Relaxed point defects in DyAl3C3 (Pnma)

Each is one defect in a periodic cell, named by the atoms that it adds and removes. Nearby atoms may have rearranged, and its site needn't be the most stable one. Unless it was free, the lattice is the bulk crystal's, which may come from another functional.

One C vacancy (Al48C47Dy16, charge +4), loosely relaxed in r2SCAN+rVV10:
111
Lattice="0 6.8302 -5.9159 0 -6.8302 -5.9159 -17.2342 0 0" pbc="T T T"
Dy 0 0.854 -10.354
Dy -8.528 0.854 -10.348
Al -13.177 -0.88 -9.379
C -10.159 -0.853 -9.352
C -4.281 -0.851 -9.371
Al -2.294 -0.85 -9.419
C -15.542 -0.846 -9.378
C -15.542 2.551 -9.378
Al -13.177 2.584 -9.378
C -10.16 2.557 -9.353
C -4.283 2.556 -9.371
Al -2.295 2.556 -9.418
Al -6.25 -0.846 -9.326
Al -6.251 2.551 -9.326
Al -11.054 0.852 -8.804
Al -14.96 -2.561 -8.373
C -12.95 -2.567 -8.387
Al -4.097 -2.555 -8.379
C -1.659 -2.558 -8.384
Al -10.972 -2.528 -8.377
C -7.068 -2.544 -8.366
Al -14.957 0.853 -8.374
C -12.932 0.852 -8.391
C -7.062 0.852 -8.364
Al -4.119 0.852 -8.374
C -1.65 0.853 -8.375
Dy -8.645 -4.274 -7.362
Dy -0.049 -4.274 -7.398
Dy -8.525 -0.928 -7.445
Dy -0.05 -0.859 -7.405
Dy -8.524 2.635 -7.449
Dy -0.049 2.565 -7.405
Al -6.277 -5.976 -6.455
C -15.735 -5.978 -6.422
Al -12.719 -5.978 -6.421
C -10.317 -5.979 -6.427
C -4.289 -5.978 -6.423
Al -2.308 -5.977 -6.364
C -15.582 -2.568 -6.414
Al -13.126 -2.587 -6.432
C -10.174 -2.56 -6.402
Al -6.27 -2.571 -6.445
C -4.286 -2.56 -6.412
Al -2.304 -2.563 -6.353
C -15.559 0.853 -6.415
Al -13.102 0.852 -6.412
Al -6.281 0.851 -6.442
C -4.289 0.853 -6.407
Al -2.305 0.852 -6.354
C -15.581 4.273 -6.413
Al -13.127 4.292 -6.432
C -10.174 4.264 -6.404
Al -6.269 4.277 -6.443
C -4.285 4.265 -6.412
Al -2.303 4.268 -6.353
Al -14.939 -4.332 -5.478
Al -14.939 6.037 -5.478
C -12.942 -4.276 -5.425
C -6.925 -4.274 -5.429
Al -4.422 -4.273 -5.429
C -1.531 -4.267 -5.422
Al -10.955 -4.248 -5.387
Al -14.955 -0.86 -5.441
C -12.933 -0.866 -5.417
C -6.948 -0.855 -5.414
Al -4.412 -0.854 -5.424
C -1.514 -0.855 -5.425
Al -14.955 2.565 -5.44
C -12.933 2.57 -5.417
C -6.947 2.558 -5.416
Al -4.41 2.559 -5.424
C -1.514 2.56 -5.426
C -12.942 5.981 -5.425
Al -10.955 5.951 -5.387
C -6.924 5.981 -5.43
Al -4.422 5.978 -5.429
C -1.531 5.973 -5.423
Al -11.049 -1.201 -5.209
Al -11.049 2.906 -5.21
Dy -8.527 4.253 -4.454
Dy -17.219 -2.574 -4.435
Dy -8.528 -2.548 -4.448
Dy -17.216 0.852 -4.424
Dy -8.474 0.852 -4.359
Dy -17.219 4.278 -4.436
C -15.54 -0.853 -3.453
C -10.145 -0.856 -3.469
C -4.285 -0.861 -3.453
Al -2.29 -0.857 -3.506
C -15.541 2.558 -3.452
C -10.145 2.562 -3.469
C -4.286 2.566 -3.453
Al -2.29 2.562 -3.506
Al -6.258 -0.865 -3.391
Al -13.175 -0.843 -3.425
Al -13.174 2.547 -3.425
Al -6.258 2.57 -3.392
Al -10.958 0.853 -2.571
Al -14.96 -2.564 -2.457
C -12.949 -2.559 -2.471
Al -10.971 -2.597 -2.463
Al -4.096 -2.57 -2.463
C -1.658 -2.567 -2.468
C -12.94 0.852 -2.462
C -7.069 0.853 -2.474
Al -4.109 0.853 -2.472
C -1.656 0.852 -2.474
C -7.064 -2.581 -2.448
Al -14.939 0.852 -2.388
Dy -0.048 -0.852 -1.483
Dy -8.644 -0.853 -1.449

One C vacancy (Al48C47Dy16, charge +2), loosely relaxed in r2SCAN+rVV10:
111
Lattice="0 6.8302 -5.9159 0 -6.8302 -5.9159 -17.2342 0 0" pbc="T T T"
Dy -17.196 0.853 -10.37
Dy -8.545 0.851 -10.345
C -15.525 -0.854 -9.378
Al -13.184 -0.868 -9.383
C -10.146 -0.852 -9.363
C -4.3 -0.853 -9.363
Al -2.306 -0.851 -9.432
C -15.525 2.56 -9.378
Al -13.184 2.573 -9.384
C -10.144 2.557 -9.363
C -4.3 2.558 -9.363
Al -2.306 2.556 -9.432
Al -6.273 -0.851 -9.303
Al -6.273 2.559 -9.306
Al -10.999 0.853 -8.613
Al -10.952 -2.547 -8.462
C -12.933 -2.563 -8.395
Al -4.068 -2.558 -8.374
C -1.698 -2.559 -8.38
C -7.099 -2.547 -8.367
Al -14.948 0.853 -8.359
C -12.935 0.853 -8.396
C -7.089 0.854 -8.366
Al -4.079 0.853 -8.372
C -1.692 0.853 -8.376
Al -14.935 -2.562 -8.318
Dy -8.68 -4.281 -7.372
Dy -0.057 -4.27 -7.393
Dy -8.583 -0.897 -7.426
Dy -0.057 -0.861 -7.394
Dy -8.586 2.598 -7.42
Dy -0.057 2.566 -7.394
Al -6.297 -5.978 -6.468
Al -6.288 -2.57 -6.462
Al -6.295 0.851 -6.46
Al -6.289 4.275 -6.462
C -15.713 -5.978 -6.427
Al -12.739 -5.977 -6.424
C -10.304 -5.977 -6.413
C -4.303 -5.978 -6.41
C -15.703 -2.565 -6.42
Al -12.754 -2.575 -6.434
C -10.302 -2.554 -6.415
C -4.301 -2.561 -6.406
C -15.609 0.852 -6.419
Al -13.003 0.851 -6.422
C -4.304 0.853 -6.403
C -15.7 4.27 -6.421
Al -12.76 4.281 -6.433
C -10.297 4.259 -6.413
C -4.302 4.265 -6.406
Al -2.32 -5.978 -6.335
Al -2.317 -2.564 -6.332
Al -2.317 0.853 -6.332
Al -2.317 4.269 -6.331
Al -14.921 -4.277 -5.512
Al -14.928 -0.889 -5.486
Al -14.928 2.594 -5.486
Al -14.92 5.983 -5.512
C -12.931 -4.271 -5.432
Al -10.941 -4.276 -5.354
C -6.924 -4.27 -5.427
Al -4.485 -4.273 -5.419
C -1.529 -4.269 -5.416
C -12.924 -0.86 -5.428
C -6.942 -0.857 -5.416
Al -4.472 -0.855 -5.416
C -1.521 -0.852 -5.415
C -12.924 2.563 -5.43
C -6.942 2.559 -5.417
Al -4.476 2.559 -5.415
C -1.521 2.557 -5.415
C -12.93 5.977 -5.432
Al -10.94 5.981 -5.355
C -6.922 5.975 -5.426
Al -4.486 5.977 -5.419
C -1.528 5.975 -5.416
Al -10.969 -0.939 -5.299
Al -10.969 2.645 -5.3
Dy -17.194 -2.571 -4.439
Dy -8.55 -2.543 -4.446
Dy -17.181 0.852 -4.44
Dy -8.485 0.851 -4.365
Dy -8.549 4.249 -4.44
Dy -17.194 4.276 -4.441
C -15.521 -0.859 -3.456
Al -2.302 -0.854 -3.513
C -10.135 -0.848 -3.461
C -15.522 2.565 -3.457
C -10.135 2.552 -3.462
Al -2.303 2.558 -3.513
Al -13.178 -0.852 -3.447
Al -6.276 -0.869 -3.365
C -4.301 -0.859 -3.446
Al -13.178 2.556 -3.448
Al -6.277 2.574 -3.365
C -4.302 2.564 -3.445
Al -10.949 0.852 -2.557
C -12.931 -2.562 -2.477
Al -10.951 -2.579 -2.542
C -7.102 -2.578 -2.45
Al -4.068 -2.568 -2.458
C -1.697 -2.566 -2.463
C -12.93 0.853 -2.473
C -7.084 0.852 -2.457
Al -4.083 0.852 -2.461
C -1.692 0.852 -2.467
Al -14.933 -2.563 -2.404
Al -14.931 0.854 -2.4
Dy -0.057 -0.856 -1.477
Dy -8.681 -0.84 -1.454

One C vacancy (Al48C47Dy16, charge +3, atomic moments summing to 0.4 μB), loosely relaxed in r2SCAN+rVV10:
111
Lattice="0 6.8302 -5.9159 0 -6.8302 -5.9159 -17.2342 0 0" pbc="T T T"
Dy -17.231 0.852 -10.361
Dy -8.542 0.852 -10.344
Al -13.155 -0.874 -9.378
C -10.161 -0.857 -9.357
C -4.288 -0.852 -9.369
Al -2.3 -0.853 -9.42
C -15.542 -0.845 -9.378
C -15.542 2.55 -9.378
Al -13.155 2.579 -9.377
C -10.16 2.562 -9.356
C -4.288 2.557 -9.369
Al -2.3 2.557 -9.42
Al -6.263 -0.849 -9.321
Al -6.262 2.555 -9.321
Al -11.019 0.852 -8.706
Al -14.952 -2.56 -8.371
C -12.944 -2.566 -8.387
Al -4.111 -2.557 -8.378
C -1.659 -2.559 -8.383
Al -10.964 -2.541 -8.393
C -7.069 -2.549 -8.37
Al -14.949 0.853 -8.369
C -12.929 0.852 -8.39
C -7.06 0.853 -8.369
Al -4.126 0.852 -8.375
C -1.651 0.852 -8.378
Dy -8.655 -4.279 -7.369
Dy -0.046 -4.276 -7.397
Dy -8.547 -0.914 -7.433
Dy -0.048 -0.859 -7.401
Dy -8.547 2.619 -7.431
Dy -0.048 2.563 -7.401
Al -6.288 -5.978 -6.46
Al -6.28 -2.574 -6.452
Al -6.28 4.278 -6.453
C -15.728 -5.978 -6.422
Al -12.703 -5.978 -6.419
C -10.32 -5.977 -6.417
C -4.296 -5.978 -6.419
Al -2.315 -5.978 -6.358
C -15.589 -2.567 -6.416
Al -13.085 -2.584 -6.429
C -10.186 -2.56 -6.409
C -4.293 -2.561 -6.41
Al -2.31 -2.562 -6.351
C -15.576 0.852 -6.413
Al -13.068 0.853 -6.414
Al -6.283 0.853 -6.449
C -4.289 0.852 -6.407
Al -2.305 0.852 -6.353
C -15.589 4.273 -6.416
Al -13.086 4.289 -6.429
C -10.186 4.265 -6.409
C -4.293 4.265 -6.411
Al -2.311 4.266 -6.351
Al -14.933 -4.326 -5.48
Al -14.933 6.031 -5.48
C -12.938 -4.276 -5.425
C -6.922 -4.276 -5.427
Al -4.448 -4.273 -5.426
C -1.532 -4.266 -5.423
Al -10.95 -4.238 -5.38
Al -14.947 -0.859 -5.446
C -12.929 -0.863 -5.42
C -6.937 -0.854 -5.419
Al -4.44 -0.854 -5.422
C -1.514 -0.855 -5.422
Al -14.947 2.565 -5.447
C -12.93 2.568 -5.42
C -6.937 2.559 -5.419
Al -4.44 2.559 -5.422
C -1.514 2.56 -5.422
Al -10.95 5.943 -5.381
C -12.938 5.981 -5.425
C -6.921 5.98 -5.427
Al -4.448 5.978 -5.426
C -1.532 5.971 -5.423
Al -11.017 -1.12 -5.256
Al -11.018 2.825 -5.257
Dy -17.214 -2.575 -4.439
Dy -8.535 -2.545 -4.449
Dy -17.214 0.852 -4.422
Dy -8.481 0.853 -4.37
Dy -17.214 4.28 -4.44
Dy -8.534 4.25 -4.448
C -15.538 -0.854 -3.454
C -10.149 -0.852 -3.468
C -4.291 -0.86 -3.452
Al -2.296 -0.857 -3.504
C -15.538 2.56 -3.455
C -10.149 2.557 -3.468
C -4.291 2.565 -3.452
Al -2.297 2.562 -3.505
Al -6.268 -0.864 -3.386
Al -13.154 -0.845 -3.431
Al -13.154 2.55 -3.431
Al -6.268 2.569 -3.385
Al -10.951 0.853 -2.562
Al -14.952 -2.566 -2.455
C -12.944 -2.559 -2.471
Al -10.964 -2.584 -2.477
C -7.069 -2.576 -2.455
Al -4.112 -2.569 -2.462
C -1.659 -2.567 -2.467
C -12.934 0.853 -2.462
C -7.067 0.852 -2.469
Al -4.12 0.853 -2.469
C -1.659 0.853 -2.471
Al -14.933 0.853 -2.392
Dy -8.655 -0.846 -1.453
Dy -0.046 -0.849 -1.481

One C vacancy (Al48C47Dy16, charge +1, atomic moments summing to 0.6 μB), loosely relaxed in r2SCAN+rVV10:
111
Lattice="0 6.8302 -5.9159 0 -6.8302 -5.9159 -17.2342 0 0" pbc="T T T"
Dy -17.195 0.853 -10.366
Dy -8.552 0.853 -10.346
C -15.527 -0.855 -9.38
Al -13.173 -0.869 -9.389
C -10.152 -0.857 -9.379
C -4.303 -0.853 -9.357
Al -2.309 -0.85 -9.431
C -15.527 2.56 -9.38
Al -13.173 2.574 -9.389
C -10.154 2.561 -9.378
C -4.303 2.558 -9.357
Al -2.308 2.555 -9.431
Al -6.285 -0.855 -9.292
Al -6.284 2.56 -9.293
Al -10.998 0.852 -8.619
Al -10.949 -2.549 -8.463
C -12.934 -2.563 -8.396
C -7.099 -2.558 -8.359
Al -4.076 -2.56 -8.369
C -1.695 -2.559 -8.379
Al -14.948 0.853 -8.365
C -12.937 0.852 -8.399
C -7.094 0.853 -8.355
Al -4.093 0.852 -8.364
C -1.688 0.852 -8.375
Al -14.932 -2.564 -8.317
Dy -8.662 -4.278 -7.389
Dy -0.058 -4.271 -7.397
Dy -8.595 -0.897 -7.421
Dy -0.059 -0.862 -7.398
Dy -8.593 2.607 -7.424
Dy -0.059 2.567 -7.398
Al -6.299 -5.977 -6.465
Al -6.291 -2.573 -6.464
Al -6.299 0.852 -6.464
Al -6.291 4.277 -6.463
C -15.725 -5.978 -6.427
Al -12.698 -5.978 -6.425
C -10.342 -5.979 -6.418
C -4.302 -5.978 -6.404
C -15.713 -2.565 -6.422
Al -12.714 -2.574 -6.436
C -10.336 -2.562 -6.424
C -4.299 -2.562 -6.401
C -15.6 0.853 -6.42
Al -13.021 0.853 -6.423
C -4.3 0.853 -6.398
C -15.714 4.27 -6.422
Al -12.717 4.279 -6.436
C -10.337 4.266 -6.425
C -4.299 4.267 -6.401
Al -2.321 -5.978 -6.331
Al -2.319 -2.561 -6.327
Al -2.319 0.853 -6.326
Al -2.319 4.266 -6.326
Al -14.918 -4.276 -5.519
Al -14.921 -0.896 -5.488
Al -14.922 2.601 -5.487
Al -14.918 5.982 -5.519
C -12.933 -4.271 -5.436
Al -10.936 -4.274 -5.363
C -6.9 -4.27 -5.417
Al -4.513 -4.272 -5.413
C -1.521 -4.269 -5.414
C -12.918 -0.858 -5.433
C -6.89 -0.859 -5.412
Al -4.526 -0.855 -5.411
C -1.504 -0.851 -5.416
C -12.919 2.563 -5.433
C -6.889 2.562 -5.413
Al -4.526 2.56 -5.411
C -1.504 2.556 -5.415
C -12.934 5.976 -5.436
Al -10.936 5.977 -5.363
C -6.9 5.976 -5.417
Al -4.513 5.977 -5.413
C -1.521 5.974 -5.413
Al -10.952 -0.932 -5.305
Al -10.953 2.637 -5.304
Dy -17.193 -2.569 -4.437
Dy -8.559 -2.545 -4.438
Dy -17.178 0.852 -4.433
Dy -8.507 0.852 -4.373
Dy -8.559 4.249 -4.444
Dy -17.193 4.274 -4.436
C -15.522 -0.86 -3.458
Al -13.159 -0.851 -3.451
Al -2.303 -0.852 -3.517
C -10.147 -0.844 -3.455
C -10.146 2.55 -3.455
C -15.522 2.564 -3.458
Al -13.16 2.556 -3.451
Al -2.304 2.557 -3.517
Al -6.281 -0.863 -3.362
C -4.299 -0.858 -3.44
Al -6.282 2.569 -3.362
C -4.3 2.563 -3.44
C -12.933 -2.562 -2.481
Al -10.948 -2.576 -2.548
Al -4.075 -2.565 -2.453
C -1.694 -2.566 -2.463
C -12.932 0.853 -2.474
Al -10.946 0.853 -2.548
Al -4.09 0.852 -2.455
C -1.688 0.853 -2.467
Al -14.932 -2.562 -2.401
C -7.095 -2.566 -2.444
Al -14.928 0.852 -2.397
C -7.084 0.852 -2.446
Dy -8.662 -0.851 -1.474
Dy -0.058 -0.854 -1.482

One Dy vacancy (Al48C48Dy15, charge -3), relaxed in r2SCAN+rVV10:
111
Lattice="0 6.8302 -5.9159 0 -6.8302 -5.9159 -17.2342 0 0" pbc="T T T"
Dy -8.581 0.853 -10.353
C -10.153 -0.853 -9.368
Al -6.269 -0.844 -9.367
C -4.291 -0.841 -9.381
Al -2.245 -0.779 -9.426
Al -6.269 2.55 -9.367
C -4.291 2.547 -9.381
Al -2.246 2.485 -9.425
C -10.153 2.56 -9.368
C -15.444 -0.928 -9.316
Al -13.211 -0.877 -9.349
C -15.443 2.635 -9.316
Al -13.212 2.584 -9.349
C -12.92 -2.587 -8.365
C -7.066 -2.565 -8.376
Al -10.941 -2.549 -8.448
Al -4.125 -2.534 -8.397
C -1.657 -2.525 -8.394
Al -14.984 0.853 -8.428
C -12.94 0.853 -8.39
Al -10.958 0.854 -8.435
C -7.083 0.853 -8.38
Al -4.036 0.853 -8.354
Al -14.925 -2.624 -8.301
C -1.798 0.853 -8.296
Dy -0.016 -0.819 -7.459
Dy -0.016 2.524 -7.459
Dy -8.655 -4.277 -7.383
Dy -8.636 -0.855 -7.411
Dy -8.636 2.562 -7.411
Dy -0.036 -4.297 -7.311
C -15.48 -5.977 -6.477
Al -6.31 0.853 -6.482
Al -13.162 -5.977 -6.422
C -10.191 -5.977 -6.407
Al -6.274 -5.977 -6.403
C -4.291 -5.977 -6.409
C -15.741 -2.6 -6.398
Al -12.696 -2.588 -6.4
C -10.341 -2.563 -6.408
Al -6.295 -2.622 -6.445
C -4.312 -2.534 -6.428
Al -2.313 -2.462 -6.386
C -15.671 0.853 -6.442
Al -12.887 0.853 -6.433
C -10.259 0.853 -6.409
C -4.326 0.853 -6.382
C -4.312 4.24 -6.428
Al -2.313 4.168 -6.387
C -15.741 4.305 -6.398
Al -12.696 4.294 -6.4
C -10.341 4.269 -6.408
Al -6.295 4.328 -6.445
Al -2.26 -5.977 -6.32
Al -2.329 0.853 -6.302
C -1.768 -4.202 -5.47
Al -14.937 -0.892 -5.48
Al -14.938 2.598 -5.479
C -1.768 5.908 -5.471
Al -14.982 -4.306 -5.402
C -12.948 -4.275 -5.408
Al -10.959 -4.338 -5.373
C -7.055 -4.269 -5.427
Al -4.082 -4.249 -5.442
C -12.941 -0.86 -5.435
C -6.903 -0.862 -5.415
Al -4.563 -0.853 -5.414
Al -10.932 -0.83 -5.391
C -1.514 -0.84 -5.406
Al -10.932 2.536 -5.391
C -1.514 2.546 -5.406
C -12.941 2.567 -5.435
C -6.903 2.568 -5.415
Al -4.563 2.559 -5.413
Al -14.982 6.013 -5.401
C -12.948 5.981 -5.409
Al -10.959 6.045 -5.374
C -7.055 5.975 -5.427
Al -4.083 5.955 -5.442
Dy -17.21 -2.612 -4.429
Dy -8.589 -2.573 -4.433
Dy -17.196 0.853 -4.45
Dy -8.583 0.853 -4.422
Dy -17.21 4.318 -4.429
Dy -8.589 4.28 -4.433
Al -13.034 -0.853 -3.462
Al -2.289 -0.874 -3.506
C -15.587 -0.849 -3.467
C -10.192 -0.849 -3.462
C -15.588 2.556 -3.467
Al -13.032 2.559 -3.462
C -10.192 2.555 -3.462
Al -2.289 2.579 -3.506
Al -6.294 -0.851 -3.364
C -4.296 -0.859 -3.444
Al -6.294 2.558 -3.364
C -4.296 2.565 -3.444
Al -10.94 -2.574 -2.533
C -7.065 -2.559 -2.461
Al -4.126 -2.59 -2.481
C -1.655 -2.599 -2.478
Al -14.934 0.854 -2.505
C -12.926 0.853 -2.487
Al -10.95 0.853 -2.461
C -1.675 0.853 -2.451
Al -14.924 -2.5 -2.385
C -12.92 -2.537 -2.449
C -7.071 0.853 -2.448
Al -4.081 0.853 -2.448
Dy -8.655 -0.847 -1.468
Dy -0.036 -0.827 -1.395

One Al vacancy (Al47C48Dy16, charge -3), loosely relaxed in r2SCAN+rVV10:
111
Lattice="0 6.8302 -5.9159 0 -6.8302 -5.9159 -17.2342 0 0" pbc="T T T"
Dy -17.193 0.849 -10.358
Dy -8.792 0.853 -10.295
C -10.229 -1.018 -9.481
C -15.748 -0.855 -9.37
C -4.334 -0.855 -9.363
Al -2.32 -0.867 -9.446
C -15.75 2.559 -9.371
C -4.335 2.558 -9.363
Al -2.321 2.57 -9.446
Al -6.342 -0.831 -9.279
Al -12.468 -0.735 -9.305
Al -12.471 2.439 -9.306
Al -6.343 2.535 -9.28
Al -10.92 -2.666 -8.459
C -7.103 -2.554 -8.377
Al -4.106 -2.561 -8.374
C -1.736 -2.569 -8.378
Al -14.887 -2.458 -8.37
C -12.899 -2.54 -8.402
Al -14.904 0.852 -8.39
C -12.994 0.852 -8.382
C -7.173 0.852 -8.383
Al -4.055 0.852 -8.379
C -1.768 0.852 -8.381
Dy -8.626 -4.268 -7.4
Dy -0.007 -4.255 -7.384
Dy -8.894 -0.797 -7.443
Dy -0.04 -0.844 -7.417
Dy -8.894 2.5 -7.444
Dy -0.041 2.549 -7.416
Al -12.442 0.852 -6.554
Al -6.34 -2.53 -6.489
Al -6.359 0.852 -6.505
Al -6.34 4.234 -6.49
C -15.682 -5.98 -6.398
Al -12.733 -5.979 -6.399
C -10.294 -5.978 -6.425
Al -6.338 -5.979 -6.423
C -4.327 -5.978 -6.392
C -4.332 -2.559 -6.406
C -15.673 -2.544 -6.424
Al -12.748 -2.543 -6.422
C -10.305 -2.53 -6.447
C -15.775 0.852 -6.436
C -4.34 0.852 -6.417
C -15.673 4.249 -6.425
Al -12.743 4.247 -6.422
C -10.306 4.233 -6.448
C -4.333 4.263 -6.406
Al -2.331 -5.978 -6.344
Al -2.339 -2.561 -6.334
Al -2.346 0.853 -6.322
Al -2.34 4.264 -6.333
C -10.256 0.851 -6.212
Al -10.903 -4.213 -5.464
Al -14.887 -0.806 -5.538
Al -14.887 2.511 -5.538
Al -10.902 5.917 -5.464
Al -14.872 -4.264 -5.395
C -12.892 -4.266 -5.406
C -6.928 -4.263 -5.413
Al -4.565 -4.261 -5.413
C -1.548 -4.263 -5.431
C -1.559 -0.851 -5.411
C -12.902 -0.826 -5.438
C -6.905 -0.847 -5.419
Al -4.563 -0.846 -5.42
C -12.902 2.531 -5.438
C -6.905 2.551 -5.419
Al -4.562 2.55 -5.421
C -1.558 2.555 -5.409
Al -14.87 5.966 -5.394
C -12.89 5.968 -5.405
C -6.928 5.965 -5.412
Al -4.565 5.964 -5.413
C -1.549 5.965 -5.433
Al -10.922 -0.855 -5.278
Al -10.922 2.557 -5.279
Dy -17.173 -2.56 -4.452
Dy -17.188 0.85 -4.451
Dy -17.172 4.267 -4.452
Dy -8.561 -2.555 -4.45
Dy -8.573 0.852 -4.45
Dy -8.56 4.256 -4.449
C -10.23 -4.111 -3.565
C -15.502 -0.86 -3.457
Al -13.181 -0.867 -3.465
Al -2.316 -0.849 -3.51
C -15.504 2.564 -3.457
Al -13.182 2.57 -3.465
Al -2.316 2.553 -3.508
Al -6.299 -0.86 -3.37
C -4.319 -0.853 -3.446
C -10.11 -0.832 -3.413
C -10.111 2.536 -3.414
Al -6.299 2.564 -3.371
C -4.318 2.557 -3.446
Al -14.886 -2.67 -2.454
C -12.899 -2.587 -2.487
C -7.105 -2.572 -2.462
Al -4.104 -2.566 -2.459
C -1.738 -2.557 -2.463
Al -10.919 -2.461 -2.544
C -12.919 0.852 -2.466
Al -10.927 0.852 -2.535
C -1.696 0.852 -2.459
Al -14.914 0.852 -2.388
C -7.064 0.853 -2.434
Al -4.149 0.852 -2.447
Dy -8.625 -0.858 -1.482
Dy -0.006 -0.873 -1.47

One interstitial C atom (Al48C49Dy16, charge +2), loosely relaxed in r2SCAN+rVV10:
113
Lattice="0 6.8302 -5.9159 0 -6.8302 -5.9159 -17.2342 0 0" pbc="T T T"
Dy -17.195 0.848 -10.355
Dy -8.664 0.826 -10.328
Al -2.304 -0.861 -9.424
C -15.559 -0.849 -9.376
Al -13.205 -0.845 -9.387
C -10.167 -0.835 -9.4
C -15.575 2.562 -9.378
Al -13.176 2.562 -9.387
C -10.173 2.563 -9.395
Al -2.27 2.563 -9.358
Al -6.298 -0.818 -9.312
C -4.309 -0.849 -9.349
C -4.253 2.562 -9.29
Al -6.174 2.563 -8.874
Al -11.002 -2.514 -8.492
Al -10.991 0.857 -8.461
C -12.967 -2.553 -8.397
Al -4.066 -2.57 -8.388
C -1.726 -2.559 -8.377
C -7.12 -2.531 -8.427
C -1.712 0.844 -8.359
C -12.965 0.858 -8.398
Al -14.956 -2.58 -8.334
C -7.115 0.84 -8.315
Al -4.018 0.827 -8.344
Al -14.953 0.861 -8.322
Dy -8.849 -4.266 -7.529
Dy -0.073 -4.273 -7.397
Dy -8.709 -0.857 -7.404
Dy -0.053 -0.843 -7.393
Dy -8.718 2.562 -7.394
Dy -0.039 2.559 -7.381
Al -6.274 -2.4 -6.618
C -15.738 -5.97 -6.421
Al -12.78 -5.974 -6.427
C -10.338 -5.974 -6.435
C -4.327 -5.967 -6.404
Al -2.322 -6.01 -6.359
C -15.741 -2.566 -6.424
Al -12.78 -2.561 -6.427
C -10.339 -2.561 -6.436
C -4.327 -2.57 -6.403
Al -2.322 -2.528 -6.358
Al -6.313 0.817 -6.435
C -15.726 0.854 -6.42
Al -12.769 0.854 -6.428
C -10.355 0.854 -6.431
C -4.311 0.85 -6.387
C -15.731 4.271 -6.422
Al -12.763 4.271 -6.429
C -10.357 4.271 -6.43
Al -6.314 4.307 -6.435
C -4.311 4.275 -6.388
Al -2.319 0.872 -6.305
Al -2.32 4.252 -6.304
C -7.135 -4.273 -5.938
Al -14.942 -4.267 -5.508
Al -14.939 -0.854 -5.513
Al -14.931 2.564 -5.485
Al -14.939 5.976 -5.513
C -12.96 -4.268 -5.44
Al -10.97 -4.268 -5.384
Al -4.173 -4.269 -5.373
C -1.672 -4.269 -5.406
C -12.961 -0.856 -5.438
C -6.975 -0.884 -5.43
Al -4.412 -0.856 -5.395
C -1.568 -0.853 -5.411
Al -10.975 -0.847 -5.385
C -12.961 2.563 -5.439
Al -10.973 2.561 -5.406
C -6.93 2.562 -5.417
Al -4.54 2.563 -5.41
C -1.524 2.562 -5.404
C -12.961 5.981 -5.438
Al -10.974 5.974 -5.384
C -6.974 6.008 -5.43
Al -4.417 5.98 -5.395
C -1.565 5.976 -5.411
C -6.699 -4.266 -4.763
Dy -8.583 0.849 -4.462
Dy -8.583 4.275 -4.462
Dy -17.196 -2.554 -4.438
Dy -8.666 -2.529 -4.412
Dy -17.191 0.853 -4.442
Dy -17.191 4.271 -4.441
C -15.558 -0.857 -3.46
Al -13.204 -0.861 -3.471
C -10.168 -0.871 -3.485
Al -2.304 -0.847 -3.507
C -15.609 2.562 -3.451
Al -13.078 2.563 -3.468
C -10.249 2.562 -3.507
Al -2.317 2.562 -3.524
Al -6.298 -0.887 -3.397
C -4.309 -0.857 -3.433
Al -6.309 2.562 -3.38
C -4.319 2.562 -3.448
Al -11.002 0.809 -2.576
C -12.964 -2.563 -2.483
Al -10.991 -2.562 -2.545
C -12.968 0.847 -2.482
C -7.122 0.824 -2.512
Al -4.067 0.864 -2.473
C -1.729 0.853 -2.463
Al -14.952 -2.567 -2.407
C -1.71 -2.551 -2.44
C -7.116 -2.545 -2.399
Al -4.017 -2.533 -2.428
Al -14.956 0.874 -2.418
Dy -0.053 -0.855 -1.48
Dy -8.71 -0.848 -1.49
Al -6.274 0.692 -0.705
